Orthorhombic CaCu2C2 from first principles

This crystal was modelled from CaRu2C2 (Fddd; itself a constructed crystal) by replacing Ru by Cu.

The DFT code relaxed the cell in r2SCAN, with the DFT code's soft PAW datasets, plane waves to 500 eV, Gaussian smearing of 0.1 eV. A copy was also relaxed with the hybrid HSE06, PBEsol and the machine-learned potential MACE-MPA-0.

Computing times, on virtual CPUs of a shared AMD EPYC server
Method | k-points | One run
r2SCAN | 7×7×7 | 74 s on 1 CPU
PBEsol | 7×7×7 | 46 s on 1 CPU
r2SCAN+SOC | 7×7×7 | 93 s on 2 CPUs
HSE06 | 7×7×7 | 84 s on 8 CPUs
MACE-MPA-0 | n/a | under 1 s on 1 CPU
PBEsol+DMFT (w2dynamics) | 8×8×8 | not given
One run is the wall time to compute the 10-atom cell from scratch, at fixed geometry with those k-points, plus any analysis of its bands, orbitals and charges, which differs between methods. DMFT's k-points and times are for primitive cells, which can have fewer atoms, and one run covers its bands and all the iterations of its loop.

The formation energy's elemental references include diamond-cubic C. HSE06 tends to make a metal's bands too wide and its moments too large, so a GGA is often nearer to measurement. The density of states is a broadened average over interpolated bands, and can be 20% or more from the value at the Fermi level itself.

{"space_group": "Fddd (No. 70, origin choice 1)", "abc_angstrom": [6.123, 8.879, 9.1], "angles": [90, 90, 90], "sites": [["C", "16f", 0, 0.1858, 0], ["Ca", "8b", 0, 0, 0.5], ["Cu", "16g", 0, 0, 0.1361]]}

Method | Formation energy (eV/atom) | Volume per atom (Å³) | Density of states at E_F (states/eV per atom) | Highest phonon at Γ (cm⁻¹)
r2SCAN | 0.569 | 12.37 | 0.49 | n/a
HSE06 | 0.875 | 12.49 | 0.38 | n/a
PBEsol | 0.616 | 12.14 | 0.50 | 674
MACE-MPA-0 | 0.639 | 12.49 | n/a | 542

It has no band gap in r2SCAN, and the states at the Fermi level are mainly C p and Cu d. It has none in HSE06 either. Dynamical mean-field theory (PBEsol+DMFT in w2dynamics; U = 9.4 eV and J = 0.98 eV on Cu d) describes the paramagnet at 600 K. Such results depend on U and J. The paramagnet is a Fermi liquid. It has a mass enhancement of 1.0 and no large unscreened d moment.

At 0 K, PBEsol finds almost no stiffness against one strain. In r2SCAN it is unstable against its elements.